Relaxed structures: amorphous SiO2/HfO2 with an oxide layer of 50% Tc and 50% Zr

Each slab has the added oxide between SiO2 below and HfO2 above. Learned potentials melted, quenched and relaxed it. DFT then relaxed only its middle, for up to 12 steps.

A slab (Hf24O118Si24Tc4Zr4), relaxed in r2SCAN:
174
Lattice="10.5 0 0 0 10.5 0 0 0 31" pbc="T T F"
O 7.79 6.24 5.328
O 10.41 6.859 5.319
O 4.939 6.402 5.38
O 6.233 4.165 5.554
O 9.533 4.225 5.659
O 2.525 7.428 5.703
O 0.733 9.463 5.69
O 2.498 0.951 5.869
Si 6.339 5.727 5.884
Si 9.263 5.832 5.911
O 10.414 1.648 5.975
O 7.831 2.153 5.95
Si 0.988 7.881 6.039
O 5.089 1.95 6.112
Si 1.001 0.464 6.316
Si 6.422 2.822 6.421
Si 9.294 2.764 6.385
Si 3.802 6.824 6.495
Si 3.625 1.691 6.78
O 2.949 3.075 7.267
O 3.467 5.588 7.529
O 6.349 5.993 7.49
O 9.305 6.053 7.535
O 4.55 7.909 7.461
O 0.857 7.606 7.641
O 0.977 0.293 7.922
O 1.061 4.887 7.878
O 3.947 0.714 8.014
O 9.174 3.035 8.008
O 6.599 3.22 8.008
O 7.126 8.416 7.965
Si 2.572 4.368 8.141
Si 5.906 7.375 8.196
Si 0.24 6.236 8.271
O 9.079 9.995 8.654
O 6.504 0.295 8.758
Si 7.905 3.385 8.985
Si 7.565 9.588 8.984
Si 4.97 0.545 9.221
Si 0.052 10.422 9.175
O 2.685 3.955 9.719
O 8.062 4.826 9.785
O 5.662 7.174 9.779
O 0.316 6.401 9.852
O 10.371 1.214 10.116
O 0.786 9.285 10.062
O 4.453 9.771 10.07
O 4.872 1.849 10.168
O 7.786 2.343 10.22
O 7.431 9.007 10.507
Si 6.433 7.829 11.053
Si 2.354 3.743 11.313
Si 8.149 5.295 11.366
Si 0.517 6.199 11.446
Si 1.153 9.128 11.637
Si 0.09 1.451 11.697
O 1.213 2.638 11.734
O 7.301 6.633 11.699
Si 4.194 9.556 11.657
Si 4.772 1.937 11.784
Si 7.729 2.508 11.837
O 1.782 5.212 11.79
O 9.656 5.483 11.907
O 2.735 8.95 11.902
O 3.742 3.197 12.04
O 0.584 7.679 12.12
O 5.359 8.49 12.094
O 0.594 0.014 12.334
O 7.6 4.068 12.257
O 4.202 0.522 12.363
O 6.3 1.937 12.357
O 9.146 1.869 12.369
O 7.008 2.42 15.052
O 2.511 0.746 15.358
O 2.928 5.728 15.389
O 5.593 5.111 15.792
O 8.635 5.712 15.837
O 5.834 10.451 15.991
O 8.591 0.505 16.052
O 9.73 8.475 16.111
Tc 7.083 1.176 16.307
O 4.184 2.661 16.276
Zr 7.555 4.185 16.303
Tc 4.205 5.919 16.445
O 1.997 8.734 16.362
O 4.556 7.61 16.635
Tc 2.989 1.565 16.734
O 9.242 3.112 16.683
Tc 0.525 8.917 17.146
O 1.631 2.481 17.347
O 6.872 2.416 17.553
Hf 8.948 6.608 17.577
O 7.345 7.83 17.618
Zr 5.894 9.035 17.688
O 3.687 0.427 17.893
O 0.401 10.495 17.88
O 3.79 5.258 17.972
O 7.146 0.017 18.123
O 0.007 5.153 18.091
O 7.543 5.152 18.085
Zr 10.279 3.162 18.234
O 0.307 7.694 18.343
O 9.317 1.552 19.624
O 5.247 9.157 19.601
O 8.964 6.63 19.79
O 2.02 1.411 19.897
O 1.905 4.086 19.875
O 9.22 4.062 19.902
O 5.532 6.564 19.86
O 2.051 9.39 19.94
O 5.533 4.065 19.982
O 2.143 6.595 19.951
O 9.139 9.482 19.98
Hf 7.523 0.335 20.092
O 5.605 1.19 20.054
Zr 3.754 0.255 20.205
Hf 3.822 5.434 20.249
Hf 7.208 5.398 20.169
Hf 0.383 5.537 20.185
Hf 0.392 0.17 20.262
Hf 5.599 2.72 21.434
Hf 2.048 2.821 21.439
Hf 2.087 8.046 21.435
Hf 5.544 8.045 21.376
Hf 9.007 8.06 21.404
Hf 9.154 2.841 21.483
O 7.477 1.718 21.577
O 7.284 6.935 21.623
O 0.265 7.004 21.601
O 0.31 1.659 21.718
O 3.787 1.708 21.674
O 3.855 6.92 21.703
O 7.212 9.491 21.713
O 3.861 9.472 21.849
O 3.745 4.22 21.867
O 7.37 4.219 21.854
O 0.324 4.273 21.898
O 0.35 9.482 21.911
O 2.068 3.094 23.544
O 5.566 3.092 23.544
O 9.066 3.093 23.545
O 2.064 8.343 23.546
O 5.567 8.343 23.548
O 9.066 8.343 23.548
O 2.068 0.368 23.74
O 5.569 0.367 23.74
O 9.066 0.367 23.745
O 2.07 5.618 23.738
O 5.566 5.618 23.741
O 9.067 5.616 23.744
Hf 0.318 4.504 24.029
Hf 3.817 4.504 24.029
Hf 7.316 4.505 24.029
Hf 0.317 9.754 24.032
Hf 3.817 9.755 24.029
Hf 7.317 9.754 24.034
Hf 2.068 1.84 25.127
Hf 5.568 1.839 25.128
Hf 9.067 1.839 25.129
Hf 2.069 7.088 25.128
Hf 5.567 7.089 25.13
Hf 9.068 7.089 25.13
O 0.318 3.13 25.498
O 3.817 3.132 25.501
O 7.313 3.131 25.5
O 0.317 8.379 25.502
O 3.813 8.382 25.499
O 7.317 8.381 25.505
O 0.318 0.691 25.555
O 3.818 0.692 25.554
O 7.316 0.691 25.559
O 0.32 5.939 25.553
O 3.818 5.941 25.556
O 7.316 5.942 25.554

A slab (Hf24O118Si24Tc4Zr4), relaxed in r2SCAN:
174
Lattice="10.5 0 0 0 10.5 0 0 0 31" pbc="T T F"
O 7.074 5.351 5.34
O 8.519 3.264 5.411
O 4.987 6.878 5.5
O 9.658 9.838 5.532
O 0.181 1.954 5.68
O 0.359 4.674 5.692
O 10.15 7.222 5.703
O 5.812 2.971 5.778
O 3.707 4.437 5.815
O 2.232 6.563 5.77
O 7.643 7.976 5.781
Si 7.146 3.866 6.009
Si 6.57 6.749 5.991
Si 9.993 3.36 6.103
Si 3.713 6.039 6.163
Si 9.18 8.419 6.207
Si 0.029 0.477 6.331
Si 0.732 6.16 6.271
O 3.584 1.677 6.423
Si 4.358 3.107 6.512
O 1.559 10.446 6.54
Si 2.772 0.63 7.382
O 7.267 3.893 7.633
O 6.54 6.491 7.579
O 9.819 3.483 7.714
O 9.779 0.637 7.776
O 3.912 6.239 7.767
O 9.44 8.628 7.827
O 0.684 6.24 7.902
O 3.672 9.899 7.983
O 4.418 3.445 8.082
O 2.139 1.494 8.61
Si 8.556 4.02 8.588
Si 5.299 6.483 8.591
O 8.817 5.601 8.911
Si 9.726 9.904 8.852
O 5.324 8.03 9.106
Si 10.321 6.156 9.286
Si 4.225 9.196 9.345
Si 4.301 3.949 9.569
O 5.127 5.357 9.749
O 2.681 3.749 9.772
O 8.368 10.094 9.755
O 0.459 9.782 9.889
Si 1.892 2.322 9.964
O 8.435 3.239 9.99
O 3.094 8.41 10.216
O 0.332 2.315 10.341
O 0.56 5.053 10.31
O 10.202 7.431 10.263
O 4.857 10.374 10.269
O 4.965 2.954 10.657
O 1.728 5.775 10.829
Si 9.439 2.623 11.111
Si 0.165 8.719 11.129
O 2.653 1.688 11.262
Si 8.257 10.29 11.375
O 8.746 1.294 11.716
Si 3.95 2.489 11.843
Si 3.009 8.193 11.829
Si 5.157 10.353 11.872
O 9.373 9.248 11.979
O 6.765 10.056 12.001
O 1.438 8.569 12.117
Si 2.424 5.27 12.275
O 9.663 3.602 12.373
O 3.263 6.676 12.415
O 3.397 3.942 12.451
O 4.167 9.175 12.475
O 4.788 1.293 12.594
O 1.19 5.048 13.283
O 6.47 4.471 13.422
Si 0.071 3.941 13.666
O 0.857 2.581 14.146
O 0.832 10.371 14.684
O 9.691 4.485 14.891
Tc 6.112 4.067 15.006
O 4.695 3.174 15.053
O 3.068 5.763 15.361
Tc 0.871 1.294 15.513
O 7.386 3.136 15.746
O 6.021 5.509 16.034
O 2.502 1.839 16.119
O 9.712 1.922 16.144
Zr 9.186 4.014 16.749
Tc 3.299 6.407 16.892
O 4.56 7.569 16.899
O 9.827 6.058 17.003
O 9.613 9.051 17.032
O 0.898 0.498 17.423
O 1.845 7.09 17.413
O 7.699 0.815 17.668
O 7.547 7.415 17.848
Tc 9.328 7.552 17.754
O 4.212 10.348 17.789
Hf 2.765 1.136 18.03
O 4.041 5.189 17.999
O 0.006 3.321 18.096
O 7.617 4.505 18.116
Zr 6.122 5.983 18.14
Zr 9.571 1.109 18.163
Zr 5.841 0.934 18.314
O 4.353 2.446 18.279
O 9.9 7.558 19.491
O 5.402 7.324 19.593
O 2.22 2.347 19.683
O 6.276 2.242 19.843
O 9.863 10.322 19.777
O 9.196 2.275 19.86
O 5.87 4.841 19.946
O 5.742 10.236 19.944
O 2.44 10.28 19.891
Hf 4.009 3.665 19.984
O 2.304 4.845 19.984
O 2.455 7.742 20.015
O 9.392 4.895 20.135
Hf 0.572 3.674 20.187
Hf 7.675 3.695 20.308
Hf 0.795 8.929 20.35
Hf 4.183 8.859 20.303
O 4.146 2.226 21.405
O 7.632 7.354 21.358
Hf 6.049 1.008 21.536
Hf 9.322 0.964 21.512
Hf 2.402 1.114 21.492
Hf 2.403 6.262 21.503
Hf 5.897 6.362 21.473
Hf 9.32 6.374 21.514
O 0.607 2.205 21.614
O 0.572 7.484 21.728
O 7.71 2.286 21.847
O 4.103 4.949 21.843
O 4.218 7.535 21.833
O 0.704 4.938 21.941
O 4.112 10.206 21.943
O 7.572 4.92 21.959
O 0.714 10.171 21.964
O 7.683 10.272 21.956
O 2.397 0.849 23.608
O 5.902 0.845 23.608
O 9.399 0.848 23.611
O 2.396 6.099 23.61
O 5.901 6.096 23.605
O 9.402 6.097 23.605
O 2.4 3.57 23.805
O 5.9 3.568 23.798
O 9.401 3.568 23.807
O 2.399 8.821 23.807
O 5.901 8.817 23.801
O 9.399 8.82 23.802
Hf 0.65 4.685 24.094
Hf 4.15 4.684 24.09
Hf 7.651 4.683 24.088
Hf 0.648 9.935 24.094
Hf 4.15 9.933 24.091
Hf 7.65 9.935 24.092
Hf 2.4 2.097 25.194
Hf 5.9 2.098 25.191
Hf 9.399 2.097 25.198
Hf 2.399 7.348 25.195
Hf 5.9 7.346 25.191
Hf 9.399 7.346 25.191
O 0.649 0.803 25.569
O 4.149 0.801 25.563
O 7.65 0.802 25.568
O 0.65 3.245 25.621
O 4.151 3.243 25.616
O 7.646 3.245 25.618
O 4.152 6.05 25.564
O 0.647 6.052 25.568
O 7.651 6.052 25.561
O 0.647 8.495 25.619
O 4.151 8.492 25.618
O 7.648 8.494 25.619

A slab (Hf24O118Si24Tc4Zr4), relaxed in r2SCAN:
174
Lattice="10.5 0 0 0 10.5 0 0 0 31" pbc="T T F"
O 1.726 0.815 5.362
O 8.563 4.352 5.416
O 8.873 7.211 5.495
O 9.904 9.843 5.483
O 4.494 1.259 5.561
O 7.326 1.817 5.686
O 9.898 2.016 5.72
O 2.766 3.223 5.743
Si 0.227 0.651 6.024
O 5.592 3.574 5.967
O 6.58 5.995 6.024
Si 2.967 1.622 6.054
Si 8.563 2.838 6.101
Si 8.208 5.837 6.072
Si 5.797 2.002 6.229
O 1.761 5.754 6.248
Si 9.53 8.482 6.311
Si 2.728 4.519 6.697
Si 5.654 4.928 6.833
O 0.451 7.987 6.865
O 4.114 5.325 6.958
Si 1.43 6.865 7.399
O 8.553 8.902 7.524
O 0.432 0.506 7.64
O 2.876 1.287 7.648
O 8.64 5.703 7.642
O 8.455 3.114 7.715
O 5.712 1.647 7.8
O 2.737 7.598 8.029
O 2.188 3.916 8.112
O 6.353 4.644 8.279
Si 7.969 4.474 8.489
Si 1.719 0.686 8.623
O 0.811 6.047 8.651
O 6.681 10.021 8.942
Si 8.082 9.222 9.022
Si 5.957 0.936 9.206
Si 1.651 4.831 9.317
O 2.186 9.79 9.275
Si 2.799 8.326 9.476
O 7.891 7.835 9.85
O 1.371 1.603 9.911
O 9.117 10.147 9.888
O 8.348 4.499 10.037
O 4.342 8.272 9.994
O 4.609 0.671 10.082
O 6.873 1.916 10.116
O 2.94 5.314 10.203
O 0.608 4.162 10.316
O 1.95 7.619 10.703
Si 1.364 1.398 11.531
Si 2.613 6.315 11.459
Si 7.75 7.735 11.47
Si 9.259 10.285 11.512
Si 8.224 4.678 11.641
Si 4.707 8.206 11.587
Si 4.34 0.602 11.697
Si 7.009 1.935 11.735
O 0.284 0.218 11.88
Si 0.615 4.23 11.932
O 7.798 6.201 11.947
O 6.272 8.207 11.883
O 2.887 1.196 12.02
O 8.244 0.932 12.094
O 8.824 8.809 12.093
O 7.266 3.477 12.19
O 3.942 6.89 12.198
O 4.208 9.586 12.254
O 5.6 1.397 12.371
O 0.956 2.724 12.365
O 9.626 4.536 12.418
O 1.617 5.442 12.411
O 7.959 8.042 14.803
O 4.494 4.615 14.913
O 3.382 0.248 14.961
O 1.876 2.505 15.007
O 7.109 5.42 15.137
O 5.874 9.843 15.139
O 8.411 0.031 15.679
O 2.771 7.587 15.715
Tc 7.368 9.229 15.816
Tc 5.847 4.616 15.907
Tc 2.715 1.47 16.005
O 6.317 3.022 16.194
Zr 4.092 8.966 16.259
O 5.751 7.955 16.682
O 0.183 5.465 16.758
O 1.522 0.661 17.02
O 3.695 2.522 16.972
Hf 1.854 6.956 17.321
O 0.23 8.185 17.261
O 4.161 0.096 17.41
O 10.47 2.744 17.506
O 5.49 5.483 17.513
O 7.872 8.779 17.607
O 8.246 4.445 17.77
Tc 9.943 4.356 17.831
O 2.673 5.235 18.074
O 3.163 8.213 18.148
Hf 6.557 7.336 18.429
O 9.337 0.292 18.511
Zr 9.713 8.59 18.791
Hf 0.657 1.151 18.857
Zr 4.417 1.221 18.989
O 8.462 6.855 19.11
Hf 4.253 4.897 19.168
O 5.237 3.085 19.291
O 10.302 4.632 19.495
O 6.28 0.51 19.643
O 2.408 2.206 19.556
O 0.946 7.196 19.624
O 1.106 9.84 19.676
O 5.702 8.334 19.828
O 6.187 5.791 19.85
O 3.797 10.154 20.138
Hf 8.223 0.961 20.166
O 7.817 3.032 20.248
Hf 2.848 8.395 20.176
Hf 8.105 5.083 20.331
O 3.674 6.506 20.33
O 10.206 1.521 20.607
O 9.065 9.651 20.852
O 4.26 4.206 21.267
Hf 5.962 2.961 21.373
Hf 5.481 9.911 21.424
O 4.434 1.614 21.48
Hf 2.72 2.812 21.472
O 9.351 5.921 21.532
Hf 0.708 6.302 21.466
Hf 5.38 6.814 21.577
Zr 0.34 10.192 21.612
O 1.694 4.622 21.921
O 1.41 8.286 21.915
O 4.125 8.395 21.897
O 7.015 1.112 21.975
O 6.865 4.803 21.99
O 1.766 1.13 22.087
O 6.718 8.261 22.059
O 0.408 2.979 23.657
O 5.658 2.979 23.663
O 0.406 6.481 23.658
O 5.656 6.482 23.663
O 0.406 9.979 23.658
O 5.654 9.98 23.663
O 2.937 2.98 23.856
O 8.185 2.981 23.86
O 2.935 6.48 23.857
O 8.183 6.483 23.861
O 2.933 9.98 23.857
O 8.183 9.981 23.86
Hf 1.823 1.231 24.141
Hf 7.072 1.231 24.148
Hf 1.824 4.729 24.141
Hf 7.073 4.731 24.147
Hf 1.821 8.23 24.141
Hf 7.07 8.232 24.15
Hf 4.408 2.979 25.247
Hf 9.661 2.98 25.244
Hf 4.406 6.479 25.247
Hf 9.659 6.481 25.244
Hf 4.405 9.98 25.248
Hf 9.659 9.98 25.244
O 0.454 1.231 25.612
O 5.703 1.23 25.62
O 0.455 4.728 25.612
O 5.703 4.729 25.617
O 0.454 8.231 25.615
O 5.702 8.23 25.622
O 3.261 1.231 25.67
O 8.514 1.231 25.673
O 3.262 4.73 25.671
O 8.515 4.733 25.672
O 3.261 8.23 25.669
O 8.514 8.232 25.673

A slab (Hf24O118Si24Tc4Zr4), relaxed in r2SCAN:
174
Lattice="10.5 0 0 0 10.5 0 0 0 31" pbc="T T F"
O 9.453 1.031 5.434
O 2.692 1.472 5.446
O 0.976 9.902 5.426
O 9.105 8.671 5.632
O 3.424 9.337 5.619
O 3.265 4.152 5.668
O 4.354 6.725 5.692
O 8.498 3.562 5.815
Si 9.963 10.041 5.945
Si 2.359 10.477 6.041
O 0.69 3.065 6.064
O 5.934 4.643 6.104
Si 9.647 2.476 6.229
Si 2.338 2.895 6.196
O 8.193 6.123 6.159
Si 4.397 5.188 6.307
Si 4.208 8.184 6.439
Si 7.524 4.675 6.544
O 5.645 8.907 6.717
Si 8.807 7.499 6.766
O 10.143 7.243 7.629
O 9.979 10.101 7.567
O 2.252 0.192 7.673
O 9.347 2.107 7.792
O 2.799 2.696 7.753
O 3.351 7.867 7.792
O 7.481 0.161 7.919
O 3.961 5.355 7.875
O 7.769 8.031 7.872
Si 6.704 9.219 7.902
O 7.533 4.379 8.13
Si 9.003 0.622 8.349
Si 2.952 1.328 8.617
Si 3.072 6.487 8.627
O 1.5 6.109 8.761
O 4.458 0.77 8.881
Si 0.444 7.299 9.004
O 5.868 9.096 9.283
O 1.327 8.563 9.54
Si 7.304 4.043 9.684
O 9.313 0.429 9.902
O 2.21 1.579 10.027
O 7.257 2.444 9.977
Si 4.961 10.207 10.016
O 9.98 6.94 10.216
O 3.366 6.976 10.176
O 6.022 4.696 10.424
O 8.631 4.672 10.379
Si 2.553 8.339 10.614
O 3.639 9.528 10.657
O 5.86 0.437 11.121
Si 9.098 5.999 11.124
Si 6.802 1.718 11.392
Si 9.562 0.561 11.497
Si 1.895 1.771 11.599
O 0.291 1.596 11.783
O 8.039 6.964 11.807
O 1.949 3.487 11.87
Si 5.671 4.41 12.032
O 8.18 1.185 12.102
O 1.881 8.21 12.092
O 10.048 9.63 12.07
O 5.912 2.793 12.201
O 10.118 5.29 12.262
O 4.312 5.109 12.446
O 2.908 1.098 12.58
Tc 0.991 4.46 13.012
O 6.882 5.011 12.954
Si 0.682 8.937 13.043
Si 7.153 6.597 13.136
O 5.797 7.408 13.245
O 1.969 5.681 13.633
Zr 4.033 6.778 13.81
O 10.459 7.662 13.76
O 1.312 9.966 14.046
O 0.424 3.532 14.245
Zr 3.279 0.109 14.427
O 8.091 6.786 14.413
O 3.577 8.591 14.692
O 4.955 1.024 14.887
Si 9.385 7.532 14.986
O 4.348 5.589 15.241
O 2.092 1.732 15.289
O 9.102 8.911 15.736
O 1.781 5.077 16.138
O 9.979 6.422 16.074
O 8.698 1.02 16.409
Hf 5.2 1.521 16.749
O 3.512 0.218 16.813
O 9.178 3.647 16.88
Tc 1.93 1.784 17.037
O 3.662 2.963 17.005
Hf 3.78 5.085 17.087
O 0.903 0.359 17.204
O 6.737 2.836 17.182
O 1.378 7.698 17.206
Tc 0.776 6.048 17.288
O 7.033 7.523 17.255
O 1.016 3.14 17.393
O 4.286 7.108 17.425
Zr 7.976 9.197 17.418
O 6.396 0.068 17.508
Tc 8.511 2.263 17.53
Zr 3.297 8.788 17.483
O 5.274 4.999 18.301
O 10.306 5.436 18.546
O 2.376 5.515 18.584
O 9.792 1.782 18.743
O 9.536 9.369 18.772
Hf 6.009 6.96 18.902
O 2.254 1.499 18.977
O 4.587 9.098 19.001
O 4.951 1.841 19.137
O 2.053 9.043 19.102
O 7.516 1.976 19.246
O 7.38 5.382 19.319
Hf 0.678 0.056 19.43
O 7.095 8.836 19.389
Hf 6.131 3.614 19.511
Hf 5.931 0.1 19.685
O 4.421 6.924 20.327
O 4.449 3.837 20.586
O 9.767 7.21 20.613
Hf 3.342 1.979 20.69
Hf 2.988 5.428 20.651
Hf 3.295 8.806 20.729
Hf 8.637 8.821 20.748
O 9.706 3.769 20.762
Hf 8.738 5.55 20.803
O 9.828 0.206 20.926
Hf 8.825 2.043 20.855
O 4.449 0.128 21.015
O 1.939 0.13 21.144
O 7.251 0.213 21.197
O 7.174 3.53 21.232
O 2.067 3.592 21.169
O 2.067 7.157 21.232
O 7.283 7.154 21.243
O 3.156 1.904 22.847
O 8.407 1.903 22.848
O 3.156 5.398 22.845
O 8.405 5.4 22.849
O 3.154 8.903 22.842
O 8.403 8.901 22.847
O 0.628 1.907 23.043
O 5.878 1.899 23.036
O 0.626 5.402 23.041
O 5.877 5.396 23.041
O 0.626 8.903 23.043
O 5.876 8.897 23.039
Hf 6.993 0.149 23.329
Hf 1.742 0.154 23.329
Hf 6.995 3.648 23.329
Hf 1.745 3.654 23.331
Hf 6.991 7.148 23.33
Hf 1.74 7.152 23.326
Hf 4.41 1.897 24.43
Hf 9.659 1.903 24.434
Hf 4.407 5.395 24.43
Hf 9.658 5.4 24.433
Hf 4.404 8.897 24.427
Hf 9.655 8.901 24.433
O 3.112 0.149 24.802
O 8.361 0.152 24.805
O 3.115 3.652 24.806
O 8.364 3.651 24.806
O 3.111 7.153 24.798
O 8.36 7.154 24.805
O 5.554 0.148 24.852
O 0.303 0.153 24.854
O 5.557 3.644 24.855
O 0.307 3.654 24.859
O 5.551 7.146 24.854
O 0.303 7.15 24.855

A slab (Hf24O118Si24Tc4Zr4), relaxed in r2SCAN:
174
Lattice="10.5 0 0 0 10.5 0 0 0 31" pbc="T T F"
O 9.097 1.572 5.285
O 8.231 4.339 5.374
O 7.171 6.848 5.375
O 8.261 9.441 5.431
O 0.413 10.182 5.674
Si 9.341 0.075 5.936
O 5.529 4.785 6.046
O 3.192 10.084 6.026
Si 8.939 3.014 6.077
Si 7.1 5.345 6.056
Si 7.196 8.347 6.063
O 5.653 8.899 6.081
O 5.599 0.946 6.26
O 2.897 3.779 6.498
O 10.487 3.394 6.588
Si 4.717 10.113 6.646
Si 1.708 10.411 6.658
O 1.726 1.472 7.097
O 7.702 2.66 7.101
Si 4.393 4.19 7.104
Si 1.526 3.075 7.162
Si 6.295 1.896 7.398
O 9.164 0.213 7.554
O 7.541 5.536 7.615
O 7.702 8.119 7.593
O 5.116 2.912 7.8
O 1.435 9.415 7.914
O 4.138 5.215 8.337
O 4.487 10.1 8.255
O 6.744 0.899 8.589
Si 7.386 6.855 8.559
O 1.603 3.578 8.695
Si 8.28 0.438 8.874
O 5.848 6.997 9.058
O 9.09 1.687 9.485
Si 1.497 9.238 9.542
Si 4.85 5.844 9.657
O 1.306 7.681 9.814
Si 4.305 10.231 9.815
O 8.286 6.834 9.912
O 8.078 9.801 9.992
O 4.068 1.299 10.104
O 2.944 9.496 10.207
Si 1.52 3.88 10.251
O 5.741 4.739 10.497
O 1.282 5.403 10.537
O 0.468 10.091 10.474
O 3.693 6.535 10.568
O 5.468 9.511 10.638
Si 2.098 6.727 10.848
Si 9.341 2.434 10.87
O 0.225 3.207 10.854
O 2.915 3.469 10.973
O 8.163 3.526 10.982
Si 6.963 9.755 11.181
Si 3.325 1.963 11.373
Si 8.192 7.041 11.542
Si 6.901 4.335 11.591
O 1.947 1.271 11.805
Si 0.568 0.412 11.898
O 6.853 0.715 11.916
O 9.684 1.294 11.997
O 7.399 8.407 11.971
O 7.42 5.755 12.184
O 9.668 7.121 12.175
O 1.774 7.053 12.415
O 4.382 1.817 12.56
O 6.412 3.288 12.736
Si 5.964 1.723 12.86
Si 0.369 6.729 13.186
O 0.782 10.17 13.31
O 0.203 5.278 13.841
O 6.107 1.066 14.323
O 0.283 7.733 14.495
O 3.583 0.506 14.825
O 0.805 2.283 14.845
O 8.589 9.191 14.777
Zr 1.619 0.539 14.928
Zr 10.375 3.968 15.377
Tc 9.746 8.546 15.77
Tc 5.115 0.992 15.935
O 8.624 3.59 16.045
O 3.458 6.876 16.103
O 0.604 9.672 16.147
O 4.58 2.558 16.217
O 9.255 7.01 16.489
O 6.268 7.348 16.655
O 6.752 0.953 16.767
O 4.456 10.405 17.045
O 2.049 1.493 17.166
O 2.797 4.165 17.248
O 0.201 4.379 17.282
Tc 4.654 6.985 17.261
O 8.947 9.23 17.416
Tc 2.732 2.744 18.111
Hf 8.965 3.883 18.055
O 4.831 5.495 18.208
Hf 7.898 0.276 18.306
O 9.254 1.84 18.328
Zr 7.957 7.455 18.329
O 7.702 5.428 18.388
O 4.191 8.152 18.46
O 4.293 2.303 18.687
O 6.76 9.105 18.793
O 1.77 2.949 19.613
O 9.253 7.536 19.817
O 6.933 0.83 19.979
O 1.537 7.569 20.004
O 9.288 10.435 19.981
O 6.82 3.516 20.134
O 9.646 3.651 20.065
O 6.747 7.078 20.106
O 1.343 0.132 20.161
Hf 10.392 1.739 20.221
Hf 5.745 5.262 20.171
O 4.432 0.107 20.276
Hf 5.26 8.68 20.39
Hf 0.167 8.906 20.508
Hf 5.341 1.983 20.633
O 4.271 3.958 20.711
O 4.34 6.737 20.685
Hf 2.8 0.094 21.62
Hf 2.588 7.174 21.584
Hf 7.953 0.135 21.67
Hf 2.554 3.518 21.694
Zr 8.252 3.776 21.653
Hf 8.14 7.136 21.678
O 9.129 1.815 21.776
O 9.182 5.512 21.913
O 3.809 8.85 21.851
O 3.785 1.854 21.971
O 1.234 1.99 22.013
O 6.622 5.369 22.05
O 9.174 8.892 21.998
O 6.574 8.982 21.959
O 1.778 5.337 22.061
O 6.567 1.804 22.214
O 1.337 8.909 22.176
O 2.515 0.138 23.771
O 7.767 0.145 23.778
O 2.517 3.641 23.772
O 7.768 3.635 23.778
O 2.517 7.139 23.776
O 7.766 7.139 23.777
O 5.239 0.141 23.967
O 10.488 0.139 23.967
O 5.239 3.639 23.971
O 10.49 3.641 23.969
O 5.24 7.139 23.971
O 10.488 7.14 23.97
Hf 1.104 1.89 24.253
Hf 6.357 1.89 24.263
Hf 1.105 5.391 24.259
Hf 6.354 5.388 24.261
Hf 1.104 8.89 24.257
Hf 6.354 8.891 24.258
Hf 3.768 0.138 25.357
Hf 9.02 0.139 25.361
Hf 3.767 3.637 25.359
Hf 9.02 3.638 25.362
Hf 3.769 7.138 25.36
Hf 9.019 7.139 25.361
O 2.474 1.89 25.726
O 7.725 1.892 25.741
O 2.474 5.39 25.734
O 7.725 5.391 25.733
O 2.474 8.893 25.732
O 7.724 8.893 25.732
O 4.915 1.887 25.785
O 10.168 1.888 25.782
O 4.915 5.388 25.785
O 10.166 5.389 25.785
O 4.915 8.889 25.782
O 10.166 8.89 25.785
